Relaxed structures from a DFT study of the etch step (*Si)SiF3 + F(g) → *Si• + SiF4(g) (F• breaking the last Si-Si back bond; once the site has reacted with 2 F2) on Si0.5Ge0.5(100)-(2×1), with one F on each dimer atom

They can include metastable forms and reference structures, such as a clean host or a free molecule. Learned potentials proposed many of the starting structures, and made any amorphous part.

A slab (F12Ge28H16Si28), relaxed in r2SCAN+rVV10 with the first 32 atoms held:
84
Lattice="11.0667 0 0 0 11.0667 0 0 0 22.5" pbc="T T F"
H 3.598 0.842 6.015
H 9.121 0.841 6.005
H 4.704 1.916 6.021
H 10.257 1.954 6.036
H 0.807 3.582 6.037
H 6.372 3.599 6.016
H 1.93 4.685 6.029
H 7.483 4.721 6.046
H 9.133 6.326 6.044
H 3.584 6.371 6
H 4.724 7.489 6.036
H 10.237 7.505 6.044
H 0.831 9.102 6.049
H 6.342 9.119 6.042
H 1.928 10.234 6.016
H 7.467 10.225 6.018
Ge 2.767 0 6.959
Ge 8.3 0 6.959
Si 0 2.767 6.959
Ge 5.533 2.767 6.959
Ge 2.767 5.533 6.959
Si 8.3 5.533 6.959
Si 0 8.3 6.959
Si 5.533 8.3 6.959
Si 1.383 1.383 8.343
Ge 6.917 1.383 8.343
Si 4.15 4.15 8.343
Ge 9.683 4.15 8.343
Si 1.383 6.917 8.343
Si 6.917 6.917 8.343
Ge 4.15 9.683 8.343
Ge 9.683 9.683 8.343
Si 2.742 2.795 9.667
Si 0.012 5.529 9.684
Ge 5.539 5.53 9.728
Ge 2.757 8.283 9.739
Si 8.268 8.282 9.688
Si 5.55 11.054 9.725
Ge 0.001 0.047 9.77
Ge 8.332 2.747 9.789
Ge 4.153 1.419 11.034
Si 1.31 4.101 11.036
Ge 9.651 6.889 11.04
Si 6.959 4.183 11.085
Ge 6.906 9.635 11.139
Si 1.416 9.708 11.067
Si 9.704 1.405 11.228
Ge 4.163 6.918 11.211
Ge -0.001 8.337 12.384
Si 2.8 11.064 12.381
Ge 5.593 2.834 12.46
Ge 2.598 5.506 12.46
Si 8.268 5.527 12.46
Si 0.049 2.776 12.554
Si 5.556 8.287 12.637
Ge 8.321 11.036 12.584
Si 1.441 1.287 13.811
Ge 3.945 4.042 13.805
Si 4.135 9.757 13.835
Ge 9.728 4.265 13.899
Si 7.017 6.909 13.905
Ge 1.307 6.958 13.924
Si 9.824 9.705 13.887
Ge 6.829 1.352 13.956
F 4.542 5.506 14.776
Ge 8.882 7.883 15.051
Ge 2.281 8.875 15.051
Si 0.536 10.613 15.093
Si 5.007 0.413 15.167
Ge 3.239 2.133 15.158
Ge 8.496 2.6 15.198
Si 10.562 6.1 15.189
F 9.785 1.376 15.269
F 6.194 4.026 15.61
Si 6.379 5.624 15.769
F 7.844 5.56 16.441
F 8.317 8.382 16.625
F 0.327 10.896 16.642
F 5.385 11.054 16.649
F 10.931 5.691 16.678
F 2.752 8.475 16.679
F 2.727 2.579 16.755
F 8.273 2.805 16.885
F 5.505 6.241 16.913

A slab (F12Ge28H16Si28), relaxed in r2SCAN+rVV10 with the first 32 atoms held:
84
Lattice="11.0667 0 0 0 11.0667 0 0 0 25" pbc="T T F"
H 3.598 0.842 6.015
H 9.121 0.841 6.005
H 4.704 1.916 6.021
H 10.257 1.954 6.036
H 0.807 3.582 6.037
H 6.372 3.599 6.016
H 1.93 4.685 6.029
H 7.483 4.721 6.046
H 9.133 6.326 6.044
H 3.584 6.371 6
H 4.724 7.489 6.036
H 10.237 7.505 6.044
H 0.831 9.102 6.049
H 6.342 9.119 6.042
H 1.928 10.234 6.016
H 7.467 10.225 6.018
Ge 2.767 0 6.959
Ge 8.3 0 6.959
Si 0 2.767 6.959
Ge 5.533 2.767 6.959
Ge 2.767 5.533 6.959
Si 8.3 5.533 6.959
Si 0 8.3 6.959
Si 5.533 8.3 6.959
Si 1.383 1.383 8.343
Ge 6.917 1.383 8.343
Si 4.15 4.15 8.343
Ge 9.683 4.15 8.343
Si 1.383 6.917 8.343
Si 6.917 6.917 8.343
Ge 4.15 9.683 8.343
Ge 9.683 9.683 8.343
Si 2.742 2.795 9.667
Si 0.012 5.529 9.684
Ge 5.539 5.53 9.728
Ge 2.757 8.283 9.739
Si 8.268 8.282 9.688
Si 5.55 11.053 9.725
Ge 0.001 0.047 9.77
Ge 8.332 2.747 9.789
Ge 4.153 1.419 11.034
Si 1.31 4.1 11.035
Ge 9.651 6.89 11.04
Si 6.959 4.183 11.085
Ge 6.905 9.634 11.14
Si 1.417 9.708 11.066
Si 9.703 1.405 11.228
Ge 4.162 6.917 11.211
Ge -0.001 8.337 12.384
Si 2.8 11.064 12.381
Ge 5.593 2.835 12.46
Ge 2.597 5.505 12.459
Si 8.268 5.527 12.461
Si 0.049 2.775 12.554
Si 5.556 8.286 12.637
Ge 8.32 11.036 12.584
Si 1.442 1.287 13.812
Ge 3.945 4.042 13.805
Si 4.135 9.757 13.834
Ge 9.729 4.265 13.899
Si 7.017 6.908 13.906
Ge 1.307 6.958 13.921
Si 9.824 9.705 13.887
Ge 6.829 1.352 13.957
F 4.539 5.506 14.775
Ge 2.281 8.873 15.049
Ge 8.882 7.883 15.051
Si 0.537 10.611 15.093
Si 5.007 0.413 15.167
Ge 3.239 2.133 15.158
Ge 8.497 2.6 15.198
Si 10.564 6.1 15.188
F 9.786 1.376 15.271
F 6.195 4.031 15.613
Si 6.382 5.627 15.774
F 7.846 5.564 16.448
F 8.318 8.384 16.624
F 0.329 10.893 16.642
F 5.383 11.053 16.65
F 10.937 5.692 16.676
F 2.751 8.472 16.677
F 2.727 2.579 16.755
F 8.275 2.808 16.885
F 5.503 6.246 16.913

A slab (F12Ge28H16Si28), relaxed in r2SCAN+rVV10 with the first 32 atoms held:
84
Lattice="11.0667 0 0 0 11.0667 0 0 0 25" pbc="T T F"
H 3.6 0.84 6.01
H 9.12 0.84 6.01
H 4.7 1.92 6.02
H 10.26 1.95 6.04
H 0.81 3.58 6.04
H 6.37 3.6 6.02
H 1.93 4.68 6.03
H 7.48 4.72 6.05
H 9.13 6.33 6.04
H 3.58 6.37 6
H 4.72 7.49 6.04
H 10.24 7.5 6.04
H 0.83 9.1 6.05
H 6.34 9.12 6.04
H 1.93 10.23 6.02
H 7.47 10.22 6.02
Ge 2.77 0 6.96
Ge 8.3 0 6.96
Si 0 2.77 6.96
Ge 5.53 2.77 6.96
Ge 2.77 5.53 6.96
Si 8.3 5.53 6.96
Si 0 8.3 6.96
Si 5.53 8.3 6.96
Si 1.38 1.38 8.34
Ge 6.92 1.38 8.34
Si 4.15 4.15 8.34
Ge 9.68 4.15 8.34
Si 1.38 6.92 8.34
Si 6.92 6.92 8.34
Ge 4.15 9.68 8.34
Ge 9.68 9.68 8.34
Si 2.729 2.804 9.66
Si 0.026 5.528 9.723
Ge 5.536 5.533 9.721
Ge 2.75 8.283 9.744
Si 8.271 8.283 9.687
Si 5.549 11.043 9.682
Ge -0.001 0.039 9.767
Ge 8.331 2.748 9.787
Ge 4.092 1.336 10.953
Si 1.4 4.148 11.109
Si 6.915 4.149 11.076
Ge 9.605 6.872 11.068
Si 1.385 9.685 11.078
Ge 6.931 9.689 11.1
Si 9.722 1.418 11.221
Ge 4.196 6.951 11.212
Ge 5.535 2.695 12.323
Ge 11.043 8.311 12.408
Si 2.754 11.055 12.386
Si 0.061 2.804 12.539
Si 8.177 5.51 12.481
Ge 2.753 5.532 12.598
Si 5.58 8.381 12.58
Ge 8.342 11.049 12.589
Si 1.418 1.316 13.818
Ge 4.137 3.928 13.836
Si 4.114 9.768 13.831
Ge 6.788 1.339 13.906
Ge 9.703 4.268 13.851
Si 6.969 6.995 13.89
Si 9.811 9.702 13.919
Ge 1.319 6.966 13.956
F 5.568 4.521 14.784
Ge 8.354 2.716 15.132
Ge 8.879 7.856 15.069
Ge 2.254 8.909 15.069
Si 0.516 10.645 15.102
Si 4.998 0.401 15.171
Ge 3.237 2.11 15.161
Si 10.56 6.067 15.168
F 4.082 6.393 15.523
F 9.542 1.516 15.633
Si 5.624 6.713 15.778
F 5.56 8.236 16.234
F 7.795 3.364 16.625
F 0.298 10.95 16.645
F 5.413 0.014 16.652
F 10.878 5.635 16.664
F 8.388 8.211 16.705
F 2.656 8.59 16.732
F 2.728 2.584 16.751
F 6.161 5.882 16.986

A slab (F9Ge28H16Si27, net moment 1 μB), relaxed in r2SCAN+rVV10 with the first 32 atoms held:
80
Lattice="11.0667 0 0 0 11.0667 0 0 0 25" pbc="T T F"
H 3.6 0.84 6.01
H 9.12 0.84 6.01
H 4.7 1.92 6.02
H 10.26 1.95 6.04
H 0.81 3.58 6.04
H 6.37 3.6 6.02
H 1.93 4.68 6.03
H 7.48 4.72 6.05
H 9.13 6.33 6.04
H 3.58 6.37 6
H 4.72 7.49 6.04
H 10.24 7.5 6.04
H 0.83 9.1 6.05
H 6.34 9.12 6.04
H 1.93 10.23 6.02
H 7.47 10.22 6.02
Ge 2.77 0 6.96
Ge 8.3 0 6.96
Si 0 2.77 6.96
Ge 5.53 2.77 6.96
Ge 2.77 5.53 6.96
Si 8.3 5.53 6.96
Si 0 8.3 6.96
Si 5.53 8.3 6.96
Si 1.38 1.38 8.34
Ge 6.92 1.38 8.34
Si 4.15 4.15 8.34
Ge 9.68 4.15 8.34
Si 1.38 6.92 8.34
Si 6.92 6.92 8.34
Ge 4.15 9.68 8.34
Ge 9.68 9.68 8.34
Si 2.737 2.798 9.664
Si 0.037 5.521 9.696
Ge 5.534 5.532 9.721
Ge 2.747 8.283 9.744
Si 8.267 8.288 9.686
Si 5.544 11.054 9.707
Ge 11.066 0.038 9.766
Ge 8.33 2.742 9.787
Ge 4.123 1.388 11.006
Ge 9.654 6.889 11.021
Si 1.369 4.123 11.083
Si 6.937 4.166 11.07
Si 1.393 9.697 11.081
Ge 6.909 9.66 11.124
Si 9.71 1.398 11.224
Ge 4.165 6.924 11.211
Ge 5.554 2.788 12.401
Si 8.239 5.543 12.416
Ge 11.036 8.329 12.409
Si 2.767 11.064 12.387
Si 0.057 2.777 12.535
Ge 2.682 5.51 12.562
Si 5.555 8.316 12.606
Ge 8.326 11.031 12.599
Si 1.412 1.293 13.83
Ge 9.709 4.265 13.82
Si 6.986 6.913 13.832
Si 4.113 9.753 13.825
Ge 6.793 1.347 13.919
Ge 4.084 4.028 13.884
Ge 1.289 6.956 13.946
Si 9.76 9.651 13.944
F 5.136 5.05 14.879
Ge 8.361 2.736 15.127
Ge 8.799 7.784 15.111
Ge 2.255 8.886 15.058
Si 0.491 10.61 15.109
Si 4.988 0.401 15.158
Ge 3.232 2.127 15.163
Si 10.539 6.046 15.174
F 9.543 1.573 15.71
F 7.746 3.458 16.568
F 5.397 11.034 16.631
F 10.894 5.592 16.656
F 8.329 8.242 16.723
F 2.726 8.517 16.695
F 0.284 10.921 16.652
F 2.723 2.537 16.772
